Relaxed surfaces of Fr2Nd2CdMgPo6 (P21/m)

Miller indices refer to the conventional cell with roughly a = 9.3 Å, b = 12.3 Å, c = 9.0 Å, beta = 105.1°. A slab's termination, or an adsorbate's site, needn't be the most stable one. Unless it was free, the lattice is the bulk crystal's, which may come from another functional.

A (001) slab (4 Cd, 8 Fr, 4 Mg, 8 Nd and 24 Po atoms), relaxed in r2SCAN+rVV10 with the first 24 atoms held:
48
Lattice="9.344 0 0 0 12.2796 0 0 0 33.9453" pbc="T T F"
Nd 2.349 0 12.708
Nd 7.021 0 12.708
Nd 2.349 6.14 12.708
Nd 7.021 6.14 12.708
Mg 0.015 9.21 13.391
Cd 4.678 9.21 13.431
Po 2.371 3.07 13.811
Po 7.002 3.07 13.803
Po 4.683 6.736 14.931
Po 0.014 6.784 14.901
Po 0.014 11.636 14.901
Po 4.683 11.684 14.931
Fr 0.01 3.07 16.951
Fr 4.706 3.07 16.995
Fr 2.364 9.21 17.109
Fr 7.012 9.21 17.065
Po 7.035 0.596 19.128
Po 7.035 5.544 19.128
Po 2.36 0.644 19.159
Po 2.36 5.496 19.159
Po 0.003 9.21 20.249
Po 4.716 9.21 20.257
Cd 7.04 3.07 20.629
Mg 2.359 3.07 20.669
Fr 7.057 3.07 8.553
Fr 0.015 9.21 8.679
Fr 4.682 9.21 8.755
Po 0.024 0.58 10.439
Po 0.024 5.559 10.439
Po 4.68 0.629 10.468
Po 4.68 5.511 10.468
Po 2.32 9.21 11.605
Po 7.048 9.21 11.609
Cd 0.047 3.07 11.973
Mg 4.654 3.07 11.996
Nd 0.035 6.168 21.399
Nd 4.688 6.167 21.399
Nd 0.035 12.251 21.399
Nd 4.688 12.252 21.399
Mg 7.034 9.21 22.13
Cd 2.356 9.21 22.188
Po 0.075 3.07 22.434
Po 4.65 3.07 22.428
Po 7.033 6.75 23.545
Po 7.033 11.67 23.545
Po 2.361 6.702 23.558
Po 2.361 11.717 23.558
Fr 7.03 3.07 25.358

A (001) slab (4 Cd, 8 Fr, 4 Mg, 8 Nd and 24 Po atoms), relaxed in r2SCAN+rVV10:
48
Lattice="9.344 0 0 0 12.2796 0 0 0 33.9189" pbc="T T F"
Fr 0.015 9.21 8.79
Fr 4.693 9.21 8.846
Po 0.017 0.533 10.41
Po 4.691 0.547 10.433
Po 0.017 5.607 10.41
Po 4.691 5.593 10.433
Mg 4.689 3.07 11.735
Po 2.332 9.21 11.685
Po 7.048 9.21 11.692
Cd 0.02 3.07 11.766
Nd 2.35 0.032 12.646
Nd 7.03 0.031 12.648
Nd 2.35 6.108 12.646
Nd 7.03 6.109 12.648
Mg 0.022 9.21 13.465
Cd 4.684 9.21 13.534
Po 2.397 3.07 13.644
Po 6.984 3.07 13.64
Po 4.687 6.704 14.914
Po 0.021 6.759 14.882
Po 0.021 11.66 14.882
Po 4.687 11.715 14.914
Fr 0.009 3.07 16.803
Fr 4.704 3.07 16.865
Fr 2.365 9.21 17.116
Fr 7.015 9.21 17.054
Po 2.353 0.62 19.037
Po 7.031 0.564 19.005
Po 2.353 5.52 19.037
Po 7.031 5.575 19.005
Po 4.734 9.21 20.279
Po 9.321 9.21 20.275
Cd 7.034 3.07 20.385
Mg 2.352 3.07 20.454
Nd 0.025 6.172 21.273
Nd 4.688 6.171 21.271
Nd 0.025 12.248 21.273
Nd 4.688 12.249 21.271
Po 0.042 3.07 22.234
Po 4.671 3.07 22.227
Cd 2.354 9.21 22.153
Mg 7.029 9.21 22.184
Po 2.357 6.672 23.509
Po 7.027 6.687 23.486
Po 2.357 11.747 23.509
Po 7.027 11.733 23.486
Fr 2.359 3.07 25.129
Fr 7.025 3.07 25.073

A (10-1) slab (4 Cd, 8 Fr, 4 Mg, 8 Nd and 24 Po atoms), relaxed in r2SCAN+rVV10 with the first 22 atoms held:
48
Lattice="11.1364 0 0 0 12.2796 0 0 0 30.3162" pbc="T T F"
Fr 3.377 9.21 12.488
Po 7.32 9.21 12.683
Po 0.253 6.736 12.95
Po 0.253 11.684 12.95
Nd 8.191 0 13.361
Nd 8.191 6.14 13.361
Po 4.993 0.596 13.771
Po 4.993 5.544 13.771
Po 9.062 3.07 14.039
Fr 1.869 3.07 14.234
Cd 6.161 3.07 14.713
Mg 7.25 9.21 15.603
Fr 0.481 9.21 16.124
Po 4.407 9.21 16.283
Po 8.422 6.784 16.556
Po 8.422 11.636 16.556
Nd 5.246 0 16.987
Nd 5.246 6.14 16.987
Po 2.069 0.644 17.419
Po 2.069 5.496 17.419
Po 6.084 3.07 17.692
Fr 10.011 3.07 17.851
Mg 1.973 9.21 8.677
Fr 6.312 9.21 8.846
Po 10.258 9.21 8.944
Po 3.096 6.741 9.094
Po 3.096 11.678 9.094
Nd 0.083 6.146 9.921
Nd 0.083 12.273 9.921
Po 8.025 0.599 10.159
Po 0.787 3.07 10.181
Po 8.025 5.54 10.159
Fr 4.771 3.07 10.316
Mg 9.172 3.07 11.049
Cd 10.189 9.21 11.926
Mg 3.284 3.07 18.441
Cd 4.251 9.21 19.314
Fr 8.583 9.21 19.995
Po 5.413 6.708 20.214
Po 1.447 9.21 20.174
Po 5.413 11.711 20.214
Nd 2.206 6.145 20.442
Nd 2.206 12.275 20.442
Po 10.307 0.535 21.252
Po 10.307 5.604 21.252
Po 3.207 3.07 21.362
Cd 0.298 3.07 21.506
Fr 7.182 3.07 21.564

A (101) slab (4 Cd, 8 Fr, 4 Mg, 8 Nd and 24 Po atoms), relaxed in r2SCAN+rVV10 with the first 24 atoms held:
48
Lattice="12.2796 0 0 0 14.5209 0 0 0 26.8131" pbc="T T F"
Po 9.21 2.621 11.1
Mg 9.21 5.541 11.16
Fr 3.07 11.425 11.286
Po 0.644 0.078 11.627
Po 5.496 0.078 11.627
Nd 0 3.259 12
Nd 6.14 3.259 12
Po 6.784 6.441 12.373
Po 11.636 6.441 12.373
Fr 9.21 9.614 12.715
Mg 3.07 0.977 12.84
Po 3.07 3.898 12.9
Po 9.21 13.359 13.913
Cd 9.21 1.818 13.968
Fr 3.07 7.664 14.018
Po 0.596 10.824 14.386
Po 5.544 10.824 14.386
Nd 0 14.026 14.782
Nd 6.14 14.026 14.782
Po 6.736 2.707 15.177
Po 11.684 2.707 15.177
Fr 9.21 5.867 15.546
Cd 3.07 11.713 15.595
Po 3.07 0.172 15.65
Po 9.21 6.278 8.319
Fr 3.07 0.96 8.492
Po 0.57 3.925 8.858
Po 5.57 3.925 8.858
Cd 9.21 9.127 8.86
Nd 6.155 7.082 9.409
Nd 12.264 7.082 9.409
Po 6.689 10.232 9.393
Po 11.731 10.232 9.393
Po 3.07 7.762 9.826
Fr 9.21 13.353 9.933
Cd 3.07 4.845 9.998
Mg 9.21 12.435 16.756
Fr 3.07 3.928 16.893
Po 9.21 9.57 16.937
Po 0.603 7.084 17.402
Po 5.536 7.084 17.402
Nd 0.024 10.221 17.363
Nd 6.115 10.221 17.363
Po 6.754 13.361 17.896
Po 11.665 13.361 17.896
Mg 3.07 8.137 18.062
Fr 9.21 1.856 18.258
Po 3.07 10.974 18.492

A (021) slab (6 Cd, 12 Fr, 6 Mg, 12 Nd and 36 Po atoms), relaxed in r2SCAN+rVV10:
72
Lattice="9.344 0 0 -4.6974 21.2063 0 0 0 32.555" pbc="T T F"
Mg -0.01 16.602 8.619
Cd 4.667 16.554 8.818
Po -2.291 15.041 9.116
Po 2.277 15.046 9.107
Po -0.011 19.188 9.578
Po 4.666 19.237 9.647
Po 2.343 9.238 10.433
Po 7.006 9.275 10.551
Fr 4.663 12.57 11.238
Fr 0.009 12.515 11.26
Nd -2.327 17.647 11.295
Nd 2.31 17.651 11.29
Fr 0.014 1.891 11.407
Nd 0.011 7.115 11.421
Nd 4.668 7.109 11.424
Fr 4.679 1.868 11.485
Po 7.014 4.985 11.563
Po 2.338 4.991 11.786
Po -0.006 16.2 13.121
Po 4.66 16.252 13.117
Po -2.36 20.364 13.145
Po 2.337 20.366 13.144
Cd 2.345 9.496 13.305
Mg 7.006 9.466 13.377
Cd -0.011 18.885 14.204
Mg 4.661 18.92 14.151
Po -0.012 8.002 14.443
Po 4.691 7.995 14.449
Po -2.337 12.091 14.496
Po 2.338 12.129 14.5
Po 0.014 2.206 15.461
Po 4.682 2.217 15.544
Fr 7.026 5.338 16.124
Fr 2.334 5.377 16.133
Nd 2.349 0.063 16.277
Nd 7.021 0.063 16.277
Nd 0 10.666 16.277
Nd 4.672 10.666 16.277
Fr -2.334 15.954 16.422
Fr 2.318 15.993 16.431
Po 4.662 19.115 17.011
Po -0.014 19.125 17.094
Po 2.337 9.24 18.059
Po 7.006 9.202 18.055
Po 0.012 13.329 18.112
Po 4.653 13.337 18.106
Cd 0.011 2.446 18.351
Mg 4.683 2.411 18.404
Mg 2.338 11.866 19.178
Cd -2.345 11.835 19.25
Po 2.36 0.967 19.41
Po 7.007 0.965 19.411
Po 0.006 5.132 19.434
Po 4.684 5.08 19.438
Po -2.338 16.34 20.769
Po 2.33 16.347 20.992
Nd -0.011 14.217 21.134
Nd 4.676 14.222 21.131
Fr -0.014 19.441 21.148
Fr 4.665 19.463 21.07
Nd 2.327 3.684 21.26
Nd 7.034 3.681 21.265
Fr -0.009 8.817 21.295
Fr 4.681 8.762 21.317
Po 2.338 12.056 22.004
Po -2.343 12.094 22.122
Po 4.678 2.095 22.908
Po 0.011 2.143 22.977
Po 2.291 6.291 23.439
Po 7.067 6.286 23.448
Cd 4.677 4.777 23.737
Mg 0.01 4.73 23.936
